Relaxed structures: amorphous Sr0.8Lu0.2O1.1 on GaN

The learned potential PET-MAD made the insulator by melting and quenching. DFT then relaxed each cell, the stacks only partly.

A periodic stack with two interfaces, and hydrogen caps where the channel is cut (Ga120H18Lu10N120O64Sr40), relaxed in r2SCAN:
372
Lattice="9.5674 5.5237 0 -9.5674 5.5237 0 0 0 50.6809" pbc="T T T"
Ga 4.672 2.863 0.025
Ga 3.122 5.58 0.028
Ga -4.91 2.859 0.098
Ga 1.756 8.335 0.089
Ga -6.395 5.309 0.218
Ga 0.065 5.554 0.292
N -3.251 1.881 0.475
N -1.639 4.709 0.455
N -0.106 1.886 0.561
N -6.459 7.266 0.561
N 0.074 7.417 0.6
N -3.232 7.466 0.58
N -1.546 10.139 0.574
N 1.596 4.556 0.721
N -4.69 4.659 0.729
N 4.748 4.694 0.664
N 1.508 10.13 0.749
N 3.212 7.353 0.802
Ga -0.021 1.844 2.519
Ga -1.626 4.601 2.527
Ga -3.194 7.377 2.536
Ga 6.375 7.363 2.505
Ga -1.582 10.131 2.527
Ga 3.175 1.834 2.56
Ga -4.759 4.612 2.646
Ga 1.61 4.586 2.645
Ga 4.787 4.625 2.583
Ga 0.005 7.395 2.599
Ga 3.194 7.358 2.679
Ga 1.567 10.132 2.651
N 0 0 3.237
N -4.784 2.762 3.237
N -1.595 2.762 3.237
N 1.595 2.762 3.237
N 4.784 2.762 3.237
N -6.378 5.524 3.237
N -3.189 5.524 3.237
N 0 5.524 3.237
N 3.189 5.524 3.237
N 6.378 5.524 3.237
N -1.595 8.286 3.237
N 1.595 8.286 3.237
Ga 0 0 5.194
Ga -4.784 2.762 5.194
Ga -1.595 2.762 5.194
Ga 1.595 2.762 5.194
Ga 4.784 2.762 5.194
Ga -6.378 5.524 5.194
Ga -3.189 5.524 5.194
Ga 0 5.524 5.194
Ga 3.189 5.524 5.194
Ga 6.378 5.524 5.194
Ga -1.595 8.286 5.194
Ga 1.595 8.286 5.194
N -3.189 1.841 5.835
N 0 1.841 5.835
N 3.189 1.841 5.835
N -7.973 4.603 5.835
N -4.784 4.603 5.835
N -1.595 4.603 5.835
N 1.595 4.603 5.835
N 4.784 4.603 5.835
N 7.973 4.603 5.835
N -3.189 7.365 5.835
N 0 7.365 5.835
N 3.189 7.365 5.835
Ga -3.189 1.841 7.792
Ga 0 1.841 7.792
Ga 3.189 1.841 7.792
Ga -7.973 4.603 7.792
Ga -4.784 4.603 7.792
Ga -1.595 4.603 7.792
Ga 1.595 4.603 7.792
Ga 4.784 4.603 7.792
Ga 7.973 4.603 7.792
Ga -3.189 7.365 7.792
Ga 0 7.365 7.792
Ga 3.189 7.365 7.792
N 0 0 8.432
N -4.784 2.762 8.432
N -1.595 2.762 8.432
N 1.595 2.762 8.432
N 4.784 2.762 8.432
N -6.378 5.524 8.432
N -3.189 5.524 8.432
N 0 5.524 8.432
N 3.189 5.524 8.432
N 6.378 5.524 8.432
N -1.595 8.286 8.432
N 1.595 8.286 8.432
Ga 0 0 10.389
Ga -4.784 2.762 10.389
Ga -1.595 2.762 10.389
Ga 1.595 2.762 10.389
Ga 4.784 2.762 10.389
Ga -6.378 5.524 10.389
Ga -3.189 5.524 10.389
Ga 0 5.524 10.389
Ga 3.189 5.524 10.389
Ga 6.378 5.524 10.389
Ga -1.595 8.286 10.389
Ga 1.595 8.286 10.389
N -3.189 1.841 11.029
N 0 1.841 11.029
N 3.189 1.841 11.029
N -7.973 4.603 11.029
N -4.784 4.603 11.029
N -1.595 4.603 11.029
N 1.595 4.603 11.029
N 4.784 4.603 11.029
N 7.973 4.603 11.029
N -3.189 7.365 11.029
N 0 7.365 11.029
N 3.189 7.365 11.029
H -3.189 1.841 12.049
H 0 1.841 12.049
H 3.189 1.841 12.049
H -7.973 4.603 12.049
H -1.595 4.603 12.049
H 4.784 4.603 12.049
H -3.189 7.365 12.049
H 0 7.365 12.049
H 3.189 7.365 12.049
H -3.189 1.841 16.009
H 0 1.841 16.009
H 3.189 1.841 16.009
H -7.973 4.603 16.009
H -1.595 4.603 16.009
H 4.784 4.603 16.009
H -3.189 7.365 16.009
H 0 7.365 16.009
H 3.189 7.365 16.009
N -3.189 1.841 17.029
N 0 1.841 17.029
N 3.189 1.841 17.029
N -7.973 4.603 17.029
N -4.784 4.603 17.029
N -1.595 4.603 17.029
N 1.595 4.603 17.029
N 4.784 4.603 17.029
N 7.973 4.603 17.029
N -3.189 7.365 17.029
N 0 7.365 17.029
N 3.189 7.365 17.029
Ga 0 0 17.669
Ga -4.784 2.762 17.669
Ga -1.595 2.762 17.669
Ga 1.595 2.762 17.669
Ga 4.784 2.762 17.669
Ga -6.378 5.524 17.669
Ga -3.189 5.524 17.669
Ga 0 5.524 17.669
Ga 3.189 5.524 17.669
Ga 6.378 5.524 17.669
Ga -1.595 8.286 17.669
Ga 1.595 8.286 17.669
N 0 0 19.626
N -4.784 2.762 19.626
N -1.595 2.762 19.626
N 1.595 2.762 19.626
N 4.784 2.762 19.626
N -6.378 5.524 19.626
N -3.189 5.524 19.626
N 0 5.524 19.626
N 3.189 5.524 19.626
N 6.378 5.524 19.626
N -1.595 8.286 19.626
N 1.595 8.286 19.626
Ga -3.189 1.841 20.266
Ga 0 1.841 20.266
Ga 3.189 1.841 20.266
Ga -7.973 4.603 20.266
Ga -4.784 4.603 20.266
Ga -1.595 4.603 20.266
Ga 1.595 4.603 20.266
Ga 4.784 4.603 20.266
Ga 7.973 4.603 20.266
Ga -3.189 7.365 20.266
Ga 0 7.365 20.266
Ga 3.189 7.365 20.266
N -3.189 1.841 22.223
N 0 1.841 22.223
N 3.189 1.841 22.223
N -7.973 4.603 22.223
N -4.784 4.603 22.223
N -1.595 4.603 22.223
N 1.595 4.603 22.223
N 4.784 4.603 22.223
N 7.973 4.603 22.223
N -3.189 7.365 22.223
N 0 7.365 22.223
N 3.189 7.365 22.223
Ga 0 0 22.863
Ga -4.784 2.762 22.863
Ga -1.595 2.762 22.863
Ga 1.595 2.762 22.863
Ga 4.784 2.762 22.863
Ga -6.378 5.524 22.863
Ga -3.189 5.524 22.863
Ga 0 5.524 22.863
Ga 3.189 5.524 22.863
Ga 6.378 5.524 22.863
Ga -1.595 8.286 22.863
Ga 1.595 8.286 22.863
N 0 0 24.82
N -4.784 2.762 24.82
N -1.595 2.762 24.82
N 1.595 2.762 24.82
N 4.784 2.762 24.82
N -6.378 5.524 24.82
N -3.189 5.524 24.82
N 0 5.524 24.82
N 3.189 5.524 24.82
N 6.378 5.524 24.82
N -1.595 8.286 24.82
N 1.595 8.286 24.82
Ga -3.172 1.874 25.409
Ga 3.181 1.883 25.448
Ga -4.761 4.614 25.403
Ga 3.174 7.337 25.449
Ga -1.557 10.103 25.431
Ga 1.574 10.112 25.409
Ga 0.011 1.849 25.517
Ga -1.582 4.6 25.543
Ga 1.579 4.617 25.548
Ga 4.736 4.563 25.453
Ga -3.174 7.35 25.538
Ga 0.006 7.373 25.535
N 1.604 10.112 27.335
N 0.041 1.836 27.445
N -3.202 1.855 27.426
N 3.179 1.882 27.402
N 4.782 4.466 27.441
N -4.794 4.603 27.383
N 7.983 4.62 27.386
N 3.233 7.252 27.384
N -1.568 4.547 27.494
N 1.578 4.661 27.5
Ga 6.336 5.488 27.522
N -3.118 7.266 27.482
N 0.068 7.469 27.491
Ga -6.405 5.558 27.637
Ga 4.733 8.287 27.815
Ga -9.521 5.521 28.087
Ga 1.76 8.313 28.106
Ga -1.531 2.719 28.236
Ga 1.591 2.819 28.199
Ga -3.159 5.412 28.245
Ga 3.226 5.425 28.244
Ga -0.04 5.616 28.218
Ga -4.73 8.11 28.224
Ga -1.584 8.298 28.195
O 2.595 8.652 29.736
O -3.442 4.818 29.944
O -4.792 7.446 29.903
O 0.133 10.742 29.85
O -1.619 2.168 29.954
O 1.665 2.986 29.985
O 3.6 5.334 30.012
O -0.362 6.055 29.951
O -1.832 8.69 29.953
Sr 7.189 5.461 30.469
Sr -5.736 5.033 30.864
Sr 0.441 8.615 31.06
Sr -2.691 6.866 31.279
Sr 0.587 1.452 31.37
Sr 1.004 4.937 31.463
Sr 3.832 7.174 31.497
Sr 3.786 3.067 31.692
Sr -2.574 3.366 31.883
O -6.701 6.5 32.342
O 6.217 6.416 32.416
O 1.727 6.986 32.535
O -4.95 3.593 32.739
O -2.302 5.384 33.089
O 0.082 10.046 33.087
O 0.498 3.197 33.16
O -3.844 8.357 33.221
Sr 7.287 4.624 33.696
Sr 1.428 1 34.282
Sr -4.526 5.447 34.253
Sr 1.345 8.317 34.437
Sr -0.697 4.861 34.727
Sr 5.345 7.521 34.658
O -2.261 3.027 35.41
O -6.182 6.909 35.612
Sr -4.298 8.24 35.7
O 6.606 5.488 35.781
O 0.318 6.852 35.822
O -4.921 3.638 36.363
O 0.392 0.887 36.559
Lu -1.613 1.476 36.634
O -3.094 6.165 36.803
Sr 1.759 2.873 37.016
Lu -2.934 4.062 37.341
O -0.718 3.684 37.745
O 4.086 3.249 37.846
Sr -0.937 7.219 37.783
Sr -5.484 5.926 37.882
Sr 6.09 4.776 38.154
O 6.606 7.182 38.271
Sr 3.848 8.007 38.425
Sr -9.041 5.461 38.802
O -7.073 4.312 38.92
O -1.388 9.465 39.01
O -3.971 4.159 39.243
O 1.612 2.251 39.337
Lu 0.194 3.947 39.777
O -0.449 6.005 39.792
Lu 3.577 3.121 39.96
O 5.116 4.688 40.265
O -4.967 6.826 40.464
Sr -3.15 2.226 40.674
O 2.093 4.735 40.696
Sr -2.673 5.694 40.683
Sr -5.921 4.552 41.038
O 3.835 7.573 40.98
Sr -2.345 9.564 41.344
O -0.966 3.257 41.416
Sr 1.02 6.8 41.48
Lu 3.954 5.572 41.818
O -2.638 7.44 42.259
O 3.732 3.356 42.547
O -3.937 4.644 42.741
Lu -4.784 7 42.728
Sr 1.418 2.397 42.797
O -6.809 5.975 42.85
O 5.984 6.003 42.815
O -0.198 6.223 43.486
O -0.962 9.643 43.45
O 2.805 6.322 43.571
Sr -1.752 4.242 43.804
Sr 4.642 8.089 44.029
Lu -1.766 7.677 44.179
Lu 7.646 5.956 44.3
Sr 1.409 10.192 44.408
O -3.921 7.686 44.619
O 0.103 1.202 44.73
Sr 4.479 4.266 44.785
Lu 1.224 6.268 45.014
O -2.698 2.334 45.162
O -6.051 4.01 45.724
O -2.034 5.943 45.65
O 6.911 4.852 45.932
Sr -4.383 5.717 45.911
O 0.63 8.108 45.922
O 0.835 4.683 46.414
O 3.474 2.718 46.503
O 3.691 6.025 46.487
Sr -0.115 2.454 46.899
Sr 6.018 6.849 47.248
Sr 2.632 8.062 47.404
Sr -0.718 9.732 47.393
Sr -3.629 8.561 47.605
Lu 2.657 4.437 47.654
Sr -1.26 5.61 47.779
Sr -6.622 6.702 48.208
O -1.85 2.986 48.573
O -3.786 5.955 48.65
O 1.38 2.973 48.788
O 6.598 5.15 48.788
O -8.961 5.595 48.766
O -1.405 7.931 48.772
O 4.126 3.243 49.022
O 2.353 6.093 49.107
O -6.359 3.686 49.533
Ga -1.667 2.818 50.388
Ga -3.327 5.688 50.439
Ga 0.038 0.053 50.535
Ga 1.498 2.774 50.6
Ga 6.389 5.48 50.558
Ga -1.574 8.299 50.563
